Relaxed surfaces of Ti4SiC2 (P63/mmc)

Miller indices refer to the conventional cell with roughly a = 3.1 Å, c = 22.4 Å. A slab's termination, or an adsorbate's site, needn't be the most stable one. Unless it was free, the lattice is the bulk crystal's, which may come from another functional.

A (20-23) slab (32 C, 16 Si and 64 Ti atoms), relaxed in r2SCAN with the first 62 atoms held:
112
Lattice="3.0558 0 0 1.5279 45.7111 0 0 0 28.817" pbc="T T F"
Ti 1.528 45.428 11.588
Ti 1.528 6.169 11.83
Ti 3.056 11.106 11.805
Ti 3.056 31.388 11.799
Ti 1.528 36.325 11.774
Ti 3.056 42.777 12.016
Si 3.056 4.009 12.345
C 1.528 18.708 12.25
Ti 3.056 24.782 12.426
C 3.056 35.022 12.44
C 1.528 30.097 12.467
Ti 1.528 40.337 12.482
Si 3.056 15.399 12.562
C 1.528 0.701 12.657
Ti 1.528 22.342 12.891
Ti 3.056 8.302 13.102
Ti 1.528 13.239 13.077
Ti 3.056 28.794 13.133
Ti 1.528 33.732 13.108
Ti 3.056 19.692 13.32
Si 1.528 26.635 13.648
C 3.056 41.333 13.553
Ti 3.056 1.697 13.729
C 3.056 11.937 13.743
C 1.528 7.012 13.77
Ti 1.528 17.252 13.785
Si 1.528 38.025 13.866
C 3.056 23.326 13.961
Ti 3.056 44.968 14.194
Ti 3.056 5.709 14.437
Ti 1.528 10.646 14.412
Ti 1.528 30.928 14.405
Ti 3.056 35.865 14.38
Ti 1.528 42.317 14.623
C 3.056 18.248 14.856
Si 1.528 3.55 14.951
Ti 1.528 24.323 15.032
C 1.528 34.563 15.046
C 3.056 29.637 15.074
Ti 3.056 39.877 15.088
Si 1.528 14.939 15.169
C 3.056 0.241 15.264
Ti 3.056 21.883 15.497
Ti 1.528 7.842 15.709
Ti 3.056 12.78 15.684
Ti 1.528 28.335 15.74
Ti 3.056 33.272 15.715
Ti 1.528 19.232 15.926
C 1.528 40.874 16.16
Ti 1.528 1.237 16.335
C 1.528 11.477 16.35
Si 3.056 26.175 16.255
C 3.056 6.552 16.377
Ti 3.056 16.792 16.391
Si 3.056 37.565 16.472
C 1.528 22.867 16.567
Ti 1.528 44.508 16.801
Ti 1.528 5.249 17.043
Ti 3.056 10.187 17.018
Ti 3.056 30.468 17.012
Ti 1.528 35.406 16.987
Ti 3.056 41.858 17.229
Si 3.056 16.229 7.576
Ti 1.528 14.163 8.054
C 3.056 12.794 8.502
Ti 1.528 18.029 8.699
Si 1.528 38.909 8.897
Ti 1.528 11.584 9.236
Ti 1.528 0.079 9.291
Ti 3.056 36.81 9.322
C 3.056 19.161 9.57
C 1.528 35.438 9.767
C 3.056 1.218 9.976
Ti 3.056 40.742 10.014
Si 1.528 15.824 10.054
Ti 3.056 13.677 10.524
Ti 3.056 22.804 10.475
Ti 3.056 34.228 10.508
Ti 1.528 20.087 10.644
Ti 1.528 8.752 10.685
C 1.528 41.853 10.905
Ti 1.528 2.141 11.136
C 3.056 7.41 11.086
C 1.528 12.376 11.152
Ti 3.056 17.692 11.224
C 1.528 23.887 11.283
Si 3.056 38.48 11.305
Si 3.056 3.094 17.512
C 1.528 17.688 17.534
Ti 3.056 23.882 17.593
C 1.528 29.198 17.665
C 3.056 34.165 17.731
Ti 1.528 39.433 17.681
C 3.056 45.432 17.912
Ti 1.528 32.822 18.132
Ti 1.528 21.487 18.173
Ti 3.056 7.346 18.309
Ti 3.056 18.77 18.342
Ti 3.056 27.897 18.293
Ti 3.056 0.833 18.803
Si 1.528 25.751 18.763
C 3.056 40.356 18.841
C 1.528 6.137 19.05
C 3.056 22.413 19.247
Ti 3.056 4.764 19.495
Ti 1.528 41.496 19.526
Ti 1.528 29.991 19.581
Si 1.528 2.665 19.919
Ti 1.528 23.545 20.118
C 3.056 28.78 20.315
Ti 1.528 27.411 20.763
Si 3.056 25.345 21.241

A (10-12) slab (16 C, 8 Si and 32 Ti atoms), relaxed in r2SCAN with the first 24 atoms held:
56
Lattice="3.0558 0 0 0 23.1221 0 0 0 26.7221" pbc="T T F"
Ti 1.528 5.643 11.251
Ti 0 17.204 11.251
Ti 0 10.574 11.505
Si 0 3.458 11.644
C 1.528 0.137 11.769
C 1.528 18.138 12.377
Si 0 14.817 12.502
Ti 0 7.702 12.641
Ti 0 1.071 12.895
Ti 1.528 12.633 12.895
C 1.528 6.375 13.236
Ti 1.528 21.731 13.222
C 0 11.294 13.486
Ti 0 19.061 13.5
Ti 0 5.037 13.827
Ti 1.528 16.599 13.827
Ti 1.528 9.968 14.081
Si 1.528 2.853 14.22
C 0 22.654 14.345
C 0 17.533 14.953
Si 1.528 14.212 15.078
Ti 1.528 7.096 15.218
Ti 1.528 0.466 15.471
Ti 0 12.027 15.471
Si 0 15.914 7.527
Ti 1.528 13.835 7.925
C 0 12.442 8.297
Ti 1.528 22.742 8.427
Ti 1.528 17.637 8.757
Ti 1.528 11.193 8.963
C 0 0.745 9.131
C 0 18.723 9.682
Si 1.528 15.378 10.016
Ti 1.528 1.64 10.322
Ti 1.528 8.288 10.257
Ti 0 13.211 10.363
C 0 6.924 10.579
Ti 0 22.316 10.705
Ti 1.528 19.618 10.786
C 1.528 11.878 10.922
C 0 5.792 15.8
Ti 0 21.175 15.936
Ti 1.528 18.476 16.017
C 1.528 10.746 16.143
Ti 1.528 4.459 16.359
Ti 0 16.03 16.4
Ti 0 9.382 16.465
Si 0 2.292 16.706
C 1.528 22.069 17.04
C 1.528 16.925 17.591
Ti 0 6.477 17.759
Ti 0 0.033 17.965
Ti 0 18.05 18.295
C 1.528 5.228 18.425
Ti 0 3.835 18.797
Si 1.528 1.756 19.195

A (10-19) slab (24 C, 12 Si and 48 Ti atoms), relaxed in r2SCAN with the first 48 atoms held:
84
Lattice="3.0558 0 0 1.5279 32.7706 0 0 0 30.4277" pbc="T T F"
C 1.528 13.154 12.241
Si 1.528 8.389 12.336
Ti 3.056 21.772 12.37
Ti 1.528 11.07 12.605
Si 3.056 24.454 12.639
C 3.056 19.688 12.734
Ti 1.528 1.548 12.803
C 3.056 2.982 13.036
Ti 3.056 17.613 13.106
Ti 1.528 4.425 13.279
Ti 1.528 26.494 13.513
Ti 3.056 13.306 13.686
C 3.056 27.937 13.756
Ti 1.528 29.371 13.989
C 3.056 11.231 14.059
Si 3.056 6.465 14.154
Ti 1.528 19.849 14.188
Ti 3.056 9.147 14.422
Si 1.528 22.53 14.456
C 1.528 17.765 14.551
Ti 1.528 32.395 14.621
C 1.528 1.059 14.854
Ti 1.528 15.689 14.924
Ti 3.056 2.502 15.097
Ti 3.056 24.57 15.331
Ti 1.528 11.383 15.504
C 1.528 26.013 15.573
Ti 3.056 27.448 15.807
C 1.528 9.307 15.876
Si 1.528 4.542 15.971
Ti 3.056 17.925 16.005
Ti 1.528 7.223 16.24
Si 3.056 20.607 16.274
C 3.056 15.841 16.369
Ti 3.056 30.472 16.438
Ti 3.056 13.766 16.741
C 1.528 31.906 16.672
Ti 1.528 0.578 16.914
Ti 1.528 22.647 17.149
Ti 3.056 9.459 17.322
C 3.056 24.09 17.391
Ti 1.528 25.524 17.625
C 3.056 7.384 17.694
Si 3.056 2.619 17.789
Ti 1.528 16.002 17.823
Ti 3.056 5.3 18.058
Si 1.528 18.683 18.092
C 1.528 13.918 18.187
Ti 3.056 7.389 7.408
C 1.528 8.772 7.544
Ti 1.528 23.283 7.882
Ti 3.056 10.146 8.004
Si 1.528 12.092 8.869
C 3.056 23.693 9.139
Ti 1.528 5.42 9.177
C 3.056 6.803 9.388
Ti 3.056 21.531 9.463
Ti 1.528 8.251 9.695
Si 3.056 10.271 10.57
Ti 1.528 23.692 10.616
Ti 3.056 12.862 10.853
C 1.528 21.601 10.907
Ti 3.056 3.475 11.004
C 1.528 4.872 11.191
Ti 1.528 19.574 11.306
Ti 3.056 6.347 11.469
Ti 3.056 20.725 18.959
Ti 1.528 7.498 19.122
C 1.528 22.2 19.237
Ti 3.056 23.597 19.424
C 1.528 5.471 19.521
Ti 3.056 14.21 19.575
Ti 1.528 3.381 19.811
Si 3.056 16.802 19.857
Ti 1.528 18.821 20.733
Ti 3.056 5.541 20.965
C 3.056 20.269 21.04
C 3.056 3.38 21.288
Ti 1.528 21.652 21.251
Si 1.528 14.98 21.558
Ti 3.056 16.926 22.424
Ti 1.528 3.789 22.545
C 1.528 18.3 22.883
Ti 3.056 19.683 23.019

A (10-19) slab (24 C, 12 Si and 48 Ti atoms), relaxed in r2SCAN:
84
Lattice="3.0558 0 0 1.5279 32.7706 0 0 0 29.8218" pbc="T T F"
Ti 3.056 32.549 7.477
C 3.056 0.259 8.697
Ti 3.056 15.262 8.892
C 1.528 16.636 9.093
Ti 1.528 30.938 9.204
Ti 3.056 18.001 9.564
Si 1.528 20.151 9.915
Ti 1.528 0.435 10.173
Ti 1.528 22.585 10.424
Ti 1.528 13.18 10.612
Si 1.528 2.981 10.733
C 3.056 31.12 10.656
C 3.056 14.568 10.84
Ti 3.056 29.09 11.05
Ti 1.528 16.008 11.194
Ti 3.056 5.175 11.503
C 1.528 6.623 11.511
C 3.056 22.843 11.696
Ti 3.056 7.976 11.91
Ti 1.528 31.344 12.117
Si 3.056 1.406 12.246
Si 3.056 17.965 12.157
Ti 3.056 20.656 12.155
Ti 3.056 11.183 12.448
C 1.528 29.179 12.449
C 1.528 12.603 12.622
Ti 3.056 14.069 12.908
Ti 1.528 27.079 12.863
Ti 1.528 22.995 13.174
Ti 1.528 3.369 13.368
C 3.056 4.802 13.573
C 1.528 20.911 13.595
Ti 1.528 6.244 13.678
Si 1.528 16.142 13.838
Ti 3.056 29.351 13.909
Ti 1.528 18.855 14.114
Ti 1.528 9.255 14.197
C 3.056 27.218 14.241
Si 3.056 32.041 14.243
C 3.056 10.717 14.453
Ti 1.528 12.166 14.74
Ti 3.056 25.15 14.808
Ti 3.056 21.157 15.014
Ti 3.056 1.37 15.081
C 1.528 2.819 15.369
Ti 3.056 4.281 15.624
Si 3.056 14.266 15.578
C 3.056 19.089 15.581
Ti 1.528 27.451 15.707
Ti 3.056 16.955 15.912
Si 1.528 30.165 15.984
Ti 3.056 7.292 16.143
C 1.528 8.734 16.249
C 1.528 25.396 16.227
Ti 3.056 10.167 16.454
Ti 1.528 23.312 16.648
Ti 3.056 32.238 16.913
Ti 1.528 19.227 16.959
C 3.056 0.933 17.2
Ti 1.528 2.354 17.373
C 1.528 17.127 17.373
Si 1.528 12.13 17.575
Ti 1.528 14.963 17.705
Ti 3.056 25.651 17.666
Si 3.056 28.341 17.665
Ti 1.528 5.56 17.911
C 3.056 23.463 18.125
C 3.056 6.914 18.311
Ti 1.528 8.361 18.318
Ti 1.528 30.298 18.627
Ti 3.056 17.216 18.772
C 3.056 31.739 18.982
Si 3.056 10.556 19.089
Ti 3.056 0.356 19.21
C 3.056 15.186 19.166
Ti 1.528 23.721 19.398
Ti 3.056 13.101 19.649
Si 1.528 26.156 19.906
Ti 3.056 28.305 20.258
Ti 1.528 15.368 20.618
C 1.528 29.671 20.729
Ti 3.056 31.045 20.93
C 1.528 13.277 21.125
Ti 3.056 13.758 22.345

A (10-13) slab (20 C, 10 Si and 40 Ti atoms), relaxed in r2SCAN:
70
Lattice="3.0558 0 0 1.5279 23.8674 0 0 0 29.6627" pbc="T T F"
Si 3.056 16.582 8.057
Ti 1.528 0.188 8.261
Ti 1.528 14.476 8.34
C 3.056 13.069 8.649
C 3.056 1.214 9.103
Ti 1.528 11.788 9.262
Ti 1.528 18.301 9.313
Ti 1.528 2.029 10.332
C 3.056 19.354 10.263
Ti 1.528 8.757 10.453
Si 1.528 15.975 10.482
Ti 1.528 23.423 10.565
C 3.056 7.372 10.712
Ti 3.056 13.769 10.746
C 1.528 12.393 11.236
Ti 1.528 6.058 11.338
Ti 1.528 20.267 11.384
Si 3.056 3.812 11.626
C 1.528 0.443 11.71
Ti 3.056 11.044 11.743
Ti 3.056 17.78 11.786
Ti 3.056 8.053 12.789
Ti 3.056 1.326 12.866
Si 3.056 15.323 12.929
C 1.528 18.753 12.892
Ti 3.056 22.678 13.051
Ti 1.528 13.058 13.224
C 1.528 6.683 13.335
C 3.056 11.683 13.769
Ti 3.056 5.33 13.881
Ti 3.056 19.635 14.029
C 1.528 23.54 14.226
Si 1.528 3.061 14.291
Ti 1.528 10.351 14.331
Ti 1.528 17.135 14.276
Ti 1.528 7.354 15.331
Ti 1.528 0.571 15.387
Si 1.528 14.644 15.372
C 3.056 18.033 15.436
Ti 1.528 21.937 15.633
Ti 3.056 12.375 15.782
C 3.056 6.022 15.894
C 1.528 11.023 16.328
Ti 1.528 4.647 16.439
Ti 1.528 18.895 16.612
Si 3.056 2.382 16.733
Ti 3.056 16.379 16.797
C 3.056 22.82 16.771
Ti 3.056 9.652 16.874
Ti 3.056 6.661 17.92
Ti 1.528 23.792 17.877
Si 3.056 13.894 18.037
C 1.528 17.262 17.953
Ti 1.528 11.647 18.324
Ti 3.056 21.305 18.279
C 1.528 5.313 18.427
Ti 3.056 3.936 18.916
C 3.056 10.333 18.95
Ti 3.056 18.149 19.098
Si 1.528 1.73 19.181
Ti 1.528 8.948 19.21
Ti 1.528 15.676 19.331
C 1.528 22.218 19.4
Ti 3.056 23.272 20.35
Ti 1.528 5.917 20.401
C 3.056 16.491 20.56
C 3.056 4.637 21.014
Ti 1.528 3.229 21.323
Ti 1.528 17.517 21.401
Si 3.056 1.123 21.605

A (10-17) slab (24 C, 12 Si and 48 Ti atoms), relaxed in r2SCAN:
84
Lattice="3.0558 0 0 1.5279 29.1512 0 0 0 30.7975" pbc="T T F"
C 1.528 10.086 6.916
Ti 3.056 8.699 6.982
Ti 3.056 11.512 7.168
Si 1.528 13.566 7.652
Ti 3.056 22.229 8.373
Ti 1.528 7.009 9.022
C 3.056 8.411 9.028
Ti 1.528 9.888 9.117
Ti 3.056 14.613 9.484
C 1.528 22.813 9.556
Si 3.056 12.015 9.706
Ti 1.528 20.739 10.206
C 1.528 15.205 10.771
Ti 3.056 23.045 11.019
Ti 3.056 5.354 11.093
C 1.528 6.767 11.09
Ti 3.056 8.277 11.156
Ti 1.528 13.174 11.583
C 3.056 21.009 11.622
Si 1.528 10.473 11.7
Ti 3.056 15.621 12.157
Ti 3.056 19.018 12.316
Si 1.528 24.19 12.871
C 3.056 13.629 12.963
Ti 1.528 21.416 13.041
C 3.056 5.088 13.148
Ti 1.528 3.627 13.238
Ti 1.528 6.596 13.204
Ti 3.056 26.387 13.417
C 1.528 27.874 13.369
Ti 1.528 0.105 13.626
Ti 3.056 11.582 13.63
C 1.528 19.37 13.679
Si 3.056 8.808 13.788
Ti 1.528 14.004 14.344
Ti 1.528 17.345 14.361
C 1.528 11.992 15.046
Si 3.056 22.474 15.011
Ti 3.056 19.75 15.1
Ti 3.056 2.077 15.29
C 1.528 3.541 15.31
Ti 3.056 4.999 15.292
Ti 1.528 24.714 15.506
C 3.056 26.172 15.487
Ti 1.528 27.636 15.507
Ti 1.528 9.963 15.698
Si 1.528 7.239 15.787
C 3.056 17.721 15.751
Ti 3.056 12.367 16.437
Ti 3.056 15.709 16.454
Si 1.528 20.905 17.01
C 3.056 10.342 17.119
Ti 1.528 0.456 17.172
Ti 1.528 18.131 17.167
C 3.056 1.839 17.429
Ti 1.528 3.326 17.38
Ti 3.056 23.116 17.593
C 1.528 24.625 17.649
Ti 3.056 26.086 17.559
Ti 3.056 8.297 17.757
C 1.528 16.083 17.834
Si 3.056 5.522 17.927
Ti 1.528 10.694 18.481
Ti 1.528 14.092 18.641
Si 3.056 19.24 19.097
C 1.528 8.704 19.176
Ti 3.056 16.538 19.214
Ti 1.528 21.436 19.641
C 3.056 22.946 19.707
Ti 1.528 24.359 19.704
Ti 1.528 6.668 19.779
C 3.056 14.508 20.026
Ti 3.056 8.974 20.591
Si 1.528 17.698 21.091
C 3.056 6.899 21.241
Ti 1.528 15.099 21.314
Ti 3.056 19.825 21.68
C 1.528 21.301 21.769
Ti 3.056 22.704 21.775
Ti 1.528 7.483 22.425
Si 3.056 16.146 23.145
Ti 1.528 18.201 23.629
Ti 1.528 21.013 23.815
C 3.056 19.627 23.882

A (10-14) slab (20 C, 10 Si and 40 Ti atoms), relaxed in r2SCAN with the first 28 atoms held:
70
Lattice="3.0558 0 0 0 24.8732 0 0 0 27.3349" pbc="T T F"
Ti 0 5.282 11.531
C 0 21.81 11.506
C 1.528 3.862 11.838
Si 1.528 0.211 12.071
Ti 0 2.43 12.14
Ti 0 14.867 12.14
Ti 1.528 17.343 12.33
Ti 0 20.014 12.611
Ti 1.528 10.054 12.8
Ti 1.528 22.49 12.8
Si 0 12.273 12.869
C 0 8.622 13.102
Ti 1.528 7.202 13.409
C 1.528 15.548 13.435
Ti 1.528 4.156 13.926
C 1.528 20.683 13.9
C 0 2.736 14.233
Ti 1.528 1.304 14.534
Ti 1.528 13.741 14.534
Si 0 23.958 14.466
Ti 0 16.217 14.724
Ti 1.528 18.887 15.005
Ti 0 8.927 15.195
Ti 0 21.364 15.195
Si 1.528 11.146 15.264
C 1.528 7.496 15.497
Ti 0 6.075 15.804
C 0 14.421 15.829
Ti 0 16.852 7.441
Ti 1.528 12.239 8.144
Si 0 14.393 8.115
Ti 0 21.639 8.14
C 0 10.822 8.265
C 1.528 17.688 8.45
Ti 1.528 9.447 8.667
C 1.528 22.676 8.96
C 0 4.919 9.345
Ti 1.528 6.32 9.313
Ti 0 18.421 9.742
Si 0 1.204 9.822
Ti 1.528 3.541 9.789
Ti 1.528 15.932 9.779
Ti 0 23.491 10.243
Ti 1.528 20.984 10.332
Ti 0 11.175 10.446
Si 1.528 13.395 10.484
C 1.528 9.747 10.714
Ti 0 8.335 10.99
C 0 16.701 11.034
Ti 0 3.022 16.345
C 0 19.53 16.3
C 1.528 1.61 16.62
Ti 0 0.183 16.889
Si 1.528 22.836 16.851
Ti 1.528 15.247 17.003
Ti 0 12.74 17.092
Ti 1.528 7.817 17.545
Si 0 10.153 17.513
Ti 0 17.809 17.593
Ti 1.528 20.299 17.555
Ti 1.528 5.037 18.022
C 0 6.439 17.989
C 1.528 13.555 18.375
Ti 1.528 1.91 18.668
C 1.528 18.543 18.885
C 0 0.536 19.07
Ti 0 14.592 19.195
Si 0 21.838 19.22
Ti 1.528 23.992 19.191
Ti 0 19.379 19.894

A (10-18) slab (24 C, 12 Si and 48 Ti atoms), relaxed in r2SCAN:
84
Lattice="3.0558 0 0 0 30.9006 0 0 0 29.0264" pbc="T T F"
Ti 1.528 30.813 7.449
Ti 0 15.359 8.032
C 1.528 16.744 8.143
Ti 0 18.134 8.53
C 0 0.459 8.643
Si 1.528 20.295 8.823
Ti 1.528 22.761 9.173
Ti 0 29.301 9.264
Ti 1.528 13.395 9.882
C 0 14.794 10.024
Ti 1.528 0.72 10.107
Ti 1.528 16.254 10.284
C 0 23.096 10.439
Si 1.528 3.297 10.527
C 1.528 29.562 10.699
Ti 0 20.952 11.034
C 1.528 6.974 11.105
Si 0 18.273 11.111
Ti 0 5.529 11.176
Ti 1.528 27.551 11.239
Ti 0 8.346 11.432
Ti 0 11.525 11.83
C 1.528 12.95 11.924
Ti 1.528 23.329 11.889
Si 0 1.81 12.126
Ti 0 14.427 12.123
Ti 0 29.89 12.142
C 1.528 21.282 12.458
C 0 27.772 12.616
Si 1.528 16.532 12.918
Ti 1.528 19.242 13.029
Ti 1.528 3.832 13.138
Ti 0 25.717 13.18
C 0 5.272 13.262
Ti 1.528 6.717 13.291
Ti 1.528 9.708 13.683
C 0 11.177 13.858
Ti 0 21.554 13.886
Ti 1.528 12.637 14.063
Ti 1.528 28.04 14.078
Si 1.528 30.727 14.229
C 0 19.511 14.456
C 1.528 25.971 14.571
Si 0 14.755 14.798
Ti 0 17.442 14.949
Ti 0 1.945 14.963
Ti 1.528 23.929 15.14
C 1.528 3.405 15.168
Ti 0 4.874 15.344
Ti 0 7.865 15.735
C 1.528 9.31 15.764
Ti 1.528 19.765 15.846
Ti 0 10.75 15.888
Ti 0 26.241 15.997
Si 0 28.95 16.108
C 1.528 17.71 16.41
C 0 24.201 16.568
Ti 1.528 0.155 16.904
Si 1.528 12.772 16.9
Ti 1.528 15.592 16.884
C 0 1.632 17.102
Ti 0 22.154 17.137
Ti 1.528 3.056 17.197
Ti 1.528 6.236 17.594
Ti 0 17.931 17.788
C 0 7.608 17.921
Ti 1.528 9.053 17.85
Si 1.528 27.21 17.916
Ti 1.528 24.53 17.992
C 0 15.92 18.328
Si 0 11.285 18.499
C 1.528 22.386 18.588
Ti 0 29.228 18.742
Ti 0 13.861 18.92
C 1.528 30.688 19.002
Ti 0 1.187 19.145
Ti 1.528 16.182 19.762
Ti 0 22.721 19.854
Si 0 25.187 20.204
C 1.528 14.123 20.383
Ti 1.528 27.348 20.496
C 0 28.739 20.883
Ti 1.528 30.124 20.994
Ti 0 14.669 21.577

A (10-15) slab (20 C, 10 Si and 40 Ti atoms), relaxed in r2SCAN:
70
Lattice="3.0558 0 0 1.5279 26.1095 0 0 0 27.8636" pbc="T T F"
Ti 3.056 25.782 7.977
Ti 1.528 20.1 8.233
C 1.528 13.953 8.711
Ti 3.056 15.384 8.667
Si 1.528 17.559 8.767
C 3.056 0.56 8.961
Ti 3.056 12.558 9.066
C 3.056 20.894 9.268
C 1.528 7.782 9.792
Ti 3.056 9.193 9.837
Si 1.528 3.934 10.039
Ti 3.056 6.356 10.133
Ti 1.528 24.839 10.164
Ti 1.528 1.261 10.266
Ti 3.056 19.052 10.464
Ti 1.528 21.569 10.611
Ti 1.528 14.224 10.895
C 3.056 12.784 11.113
Si 3.056 16.463 11.065
Ti 1.528 11.354 11.302
C 3.056 25.561 11.435
C 1.528 19.751 11.754
Si 3.056 2.873 11.946
Ti 1.528 7.969 11.971
C 3.056 6.537 12.205
Ti 1.528 5.111 12.42
Ti 3.056 23.695 12.468
Ti 3.056 0.123 12.722
Ti 1.528 17.884 12.785
Ti 3.056 20.387 13.038
Ti 3.056 12.99 13.218
C 1.528 11.509 13.378
Si 1.528 15.244 13.35
Ti 3.056 10.051 13.564
C 1.528 24.321 13.762
C 3.056 18.51 14.101
Ti 3.056 6.67 14.3
Si 1.528 1.478 14.513
C 1.528 5.212 14.486
Ti 3.056 3.731 14.646
Ti 1.528 22.444 14.825
Ti 3.056 16.598 15.141
Ti 3.056 24.946 15.079
Ti 1.528 11.61 15.444
Ti 1.528 19.135 15.395
C 3.056 10.184 15.659
Ti 1.528 8.752 15.892
Si 3.056 13.848 15.918
C 3.056 23.08 16.109
C 1.528 17.27 16.428
Ti 1.528 5.367 16.561
Si 3.056 0.258 16.798
C 3.056 3.937 16.751
Ti 1.528 2.498 16.969
Ti 3.056 21.262 17.253
Ti 1.528 23.779 17.4
Ti 1.528 15.461 17.598
Ti 3.056 10.365 17.73
Ti 3.056 17.992 17.7
Si 1.528 12.787 17.825
Ti 3.056 7.528 18.027
C 1.528 8.939 18.071
C 1.528 21.937 18.596
Ti 3.056 4.163 18.798
C 3.056 16.162 18.902
Si 3.056 25.272 19.097
Ti 3.056 1.337 19.197
C 1.528 2.768 19.153
Ti 3.056 22.731 19.63
Ti 1.528 17.048 19.886

A (10-17) slab (24 C, 12 Si and 48 Ti atoms), relaxed in r2SCAN:
84
Lattice="3.0558 0 0 1.5279 29.1512 0 0 0 30.1163" pbc="T T F"
Ti 1.528 0.001 7.452
C 3.056 0.63 8.603
Ti 1.528 13.717 9.1
C 3.056 15.105 9.092
Ti 1.528 16.523 9.385
Ti 1.528 27.771 9.37
Si 3.056 18.702 9.567
Ti 3.056 21.196 9.724
Ti 1.528 0.998 10.044
Si 1.528 3.609 10.277
C 1.528 7.341 10.664
Ti 3.056 5.894 10.796
C 3.056 28.133 10.783
Ti 3.056 8.725 10.925
C 1.528 21.642 10.956
Ti 3.056 11.894 11.114
C 1.528 13.322 11.128
Ti 3.056 14.794 11.266
Ti 3.056 26.162 11.464
Ti 1.528 19.55 11.712
Si 3.056 2.217 11.975
Si 1.528 16.875 11.955
Ti 1.528 28.556 12.198
Ti 3.056 21.985 12.385
Ti 1.528 4.299 12.845
C 1.528 26.478 12.826
C 3.056 5.737 12.875
Ti 1.528 7.186 12.863
Ti 1.528 10.241 13.111
C 3.056 19.989 13.108
C 3.056 11.686 13.194
Ti 1.528 13.146 13.256
Ti 1.528 24.464 13.527
Ti 3.056 17.991 13.812
Si 3.056 15.31 13.86
Si 1.528 0.392 14.205
Ti 3.056 26.846 14.268
Ti 1.528 20.354 14.513
Ti 3.056 2.548 14.809
C 1.528 4.019 14.914
C 3.056 24.812 14.897
Ti 3.056 5.481 14.955
Ti 3.056 8.534 15.161
C 1.528 9.996 15.203
C 1.528 18.355 15.219
Ti 3.056 11.467 15.307
Ti 3.056 22.812 15.604
Ti 1.528 16.32 15.848
Si 1.528 13.624 15.911
Ti 1.528 25.175 16.305
Si 1.528 27.857 16.256
Ti 3.056 18.703 16.589
Ti 1.528 0.869 16.86
C 3.056 2.33 16.922
Ti 1.528 3.775 17.005
C 1.528 23.178 17.009
C 3.056 8.279 17.241
Ti 1.528 6.83 17.253
Ti 1.528 9.716 17.271
C 3.056 16.689 17.291
Ti 1.528 21.181 17.731
Ti 3.056 14.611 17.918
Si 3.056 11.798 18.141
Si 3.056 26.291 18.161
Ti 3.056 23.616 18.404
Ti 1.528 17.005 18.652
Ti 1.528 28.373 18.85
C 1.528 0.693 18.988
Ti 3.056 2.121 19.002
Ti 3.056 5.29 19.192
C 3.056 21.524 19.161
Ti 3.056 8.122 19.32
C 1.528 15.034 19.333
C 1.528 6.674 19.452
Si 1.528 10.407 19.84
Ti 1.528 13.018 20.073
Ti 1.528 21.971 20.393
Si 1.528 24.464 20.549
Ti 3.056 15.396 20.746
Ti 3.056 26.643 20.732
Ti 1.528 0.299 21.017
C 1.528 28.062 21.024
C 3.056 13.386 21.513
Ti 1.528 14.015 22.665

A (10-14) slab (20 C, 10 Si and 40 Ti atoms), relaxed in r2SCAN with the first 48 atoms held:
70
Lattice="3.0558 0 0 0 24.8732 0 0 0 31.1826" pbc="T T F"
Si 0 3.59 11.6
Ti 1.528 5.809 11.669
Ti 1.528 18.246 11.669
Ti 1.528 23.393 12.14
Ti 0 0.996 12.33
Ti 0 13.433 12.33
Si 1.528 15.651 12.398
C 1.528 12.001 12.631
Ti 0 10.581 12.938
C 0 18.926 12.964
C 0 24.062 13.429
Ti 0 7.535 13.455
C 1.528 6.114 13.762
Si 1.528 2.464 13.995
Ti 0 4.683 14.063
Ti 0 17.119 14.063
Ti 1.528 19.596 14.253
Ti 0 22.266 14.534
Ti 1.528 12.306 14.724
Ti 1.528 24.743 14.724
Si 0 14.525 14.793
C 0 10.875 15.026
Ti 1.528 9.454 15.333
C 1.528 17.8 15.358
Ti 1.528 6.409 15.85
C 1.528 22.936 15.824
C 0 4.988 16.157
Si 0 1.338 16.39
Ti 1.528 3.557 16.458
Ti 1.528 15.993 16.458
Ti 0 18.47 16.648
Ti 1.528 21.14 16.929
Ti 0 11.18 17.119
Ti 0 23.617 17.119
Si 1.528 13.399 17.188
C 1.528 9.749 17.421
Ti 0 8.328 17.727
C 0 16.674 17.753
Ti 0 5.282 18.245
C 0 21.81 18.219
C 1.528 3.862 18.551
Si 1.528 0.211 18.784
Ti 0 2.43 18.853
Ti 0 14.867 18.853
Ti 1.528 17.343 19.043
Ti 1.528 10.054 19.514
Ti 1.528 22.49 19.514
Si 0 12.273 19.583
Ti 1.528 0.745 7.603
C 0 1.585 8.626
Ti 0 24.566 9.718
Ti 1.528 2.13 10
Ti 1.528 14.534 10.068
C 0 13.094 10.159
Si 0 16.694 10.17
Ti 1.528 11.731 10.571
C 1.528 0.286 11.036
Ti 1.528 8.605 11.243
C 0 7.201 11.275
Ti 1.528 7.258 19.939
C 0 8.662 19.907
C 1.528 15.577 20.146
Ti 1.528 4.132 20.611
C 0 2.769 21.024
Si 0 24.042 21.012
Ti 1.528 1.329 21.114
Ti 1.528 13.733 21.183
Ti 0 16.17 21.465
C 0 14.278 22.557
Ti 1.528 15.118 23.58
